Relaxed crystal structures

Li2HfP2 (P-4m2), relaxed in r2SCAN+rVV10:
{"group": "P-4m2", "cell": {"a": 3.981, "c": 6.175}, "sites": [["Hf", "1a", 0, 0, 0], ["Li", "1c", 0.5, 0.5, 0.5], ["Li", "1d", 0, 0, 0.5], ["P", "2g", 0, 0.5, 0.2461]]}
